Relaxed surfaces of SrSn2Bi2 (R-3m)

Miller indices refer to the conventional cell with roughly a = 4.6 Å, c = 28.2 Å. A slab's termination, or an adsorbate's site, needn't be the most stable one. Unless it was free, the lattice is the bulk crystal's, which may come from another functional.

A (0001) slab (4 Bi, 4 Sn and 2 Sr atoms), relaxed in r2SCAN:
10
Lattice="4.6021 0 0 -2.3011 3.9856 0 0 0 32.0965" pbc="T T F"
Sn 0 0 7.705
Bi 2.301 1.329 9.223
Sr 0 2.657 11.36
Bi 0 0 13.513
Sn 2.301 1.329 15.017
Sn 0 2.657 17.079
Bi 0 0 18.584
Sr 2.301 1.329 20.736
Bi 0 2.657 22.873
Sn 0 0 24.392

A (0 1 -1 11) slab (12 Bi, 12 Sn and 6 Sr atoms), relaxed in r2SCAN:
30
Lattice="4.6021 0 0 2.3011 17.3729 0 0 0 29.4448" pbc="T T F"
Sn 4.602 3.229 7.745
Bi 2.301 5.129 8.187
Sr 4.602 7.171 9.371
Sn 4.602 17.082 9.867
Bi 4.602 1.627 10.409
Bi 2.301 9.533 10.371
Sr 2.301 3.892 11.345
Sn 4.602 11.218 11.331
Sn 2.301 13.734 11.959
Bi 4.602 6.21 12.614
Bi 4.602 15.662 12.563
Sn 2.301 8.145 13.089
Sr 4.602 0.562 13.605
Sn 4.602 10.456 14.22
Bi 2.301 12.374 14.68
Bi 2.301 2.867 14.765
Sn 4.602 4.784 15.225
Sr 4.602 14.679 15.84
Sn 2.301 7.096 16.356
Bi 4.602 9.03 16.831
Bi 2.301 16.951 16.882
Sn 2.301 1.506 17.486
Sn 4.602 4.022 18.114
Sr 2.301 11.348 18.1
Bi 4.602 13.613 19.036
Bi 2.301 5.707 19.074
Sn 2.301 15.531 19.578
Sr 4.602 8.069 20.074
Bi 2.301 10.111 21.257
Sn 4.602 12.012 21.7

A (01-18) slab (12 Bi, 12 Sn and 6 Sr atoms), relaxed in r2SCAN:
30
Lattice="4.6021 0 0 0 14.185 0 0 0 30.5495" pbc="T T F"
Sn 0 3.953 7.723
Bi 2.301 5.907 7.805
Sr 0 8.09 8.786
Bi 2.301 10.574 9.368
Sn 0 12.354 10.132
Sn 2.301 0.767 10.306
Bi 0 2.754 10.602
Sr 2.301 5.156 11.096
Bi 0 7.537 12.117
Sn 2.301 9.526 12.229
Sn 0 11.987 13.107
Bi 2.301 13.982 13.202
Sr 0 2.234 13.94
Bi 2.301 4.712 14.631
Sn 0 6.661 15.014
Sn 2.301 9.018 15.535
Bi 0 10.967 15.918
Sr 2.301 13.445 16.61
Bi 0 1.697 17.347
Sn 2.301 3.693 17.442
Sn 0 6.154 18.32
Bi 2.301 8.142 18.432
Sr 0 10.523 19.453
Bi 2.301 12.925 19.948
Sn 0 0.728 20.244
Sn 2.301 3.326 20.417
Bi 0 5.106 21.181
Sr 2.301 7.589 21.763
Bi 0 9.772 22.745
Sn 2.301 11.726 22.826

A (01-15) slab (10 Bi, 10 Sn and 5 Sr atoms), relaxed in r2SCAN:
25
Lattice="4.6021 0 0 2.3011 11.5057 0 0 0 28.7271" pbc="T T F"
Bi 2.306 2.168 7.523
Sn 4.606 0.24 7.873
Sr 4.607 4.57 7.962
Bi 2.306 7.118 7.957
Sn 4.608 9.042 8.309
Sr 2.304 2.233 10.913
Bi 2.304 11.248 10.949
Sn 2.306 6.733 10.977
Bi 4.606 4.763 11.324
Sn 4.604 9.299 11.302
Sn 4.603 4.546 14.342
Bi 4.602 8.949 14.285
Sr 0 0.001 14.364
Bi 2.302 2.559 14.442
Sn 2.3 6.962 14.385
Sn 2.299 2.208 17.425
Bi 2.297 6.744 17.403
Bi 4.6 0.259 17.778
Sn 4.598 4.774 17.75
Sr 4.599 9.274 17.814
Sn 2.295 2.465 20.418
Bi 4.597 4.39 20.77
Sr 2.296 6.937 20.765
Sn 2.297 11.267 20.854
Bi 4.598 9.339 21.204
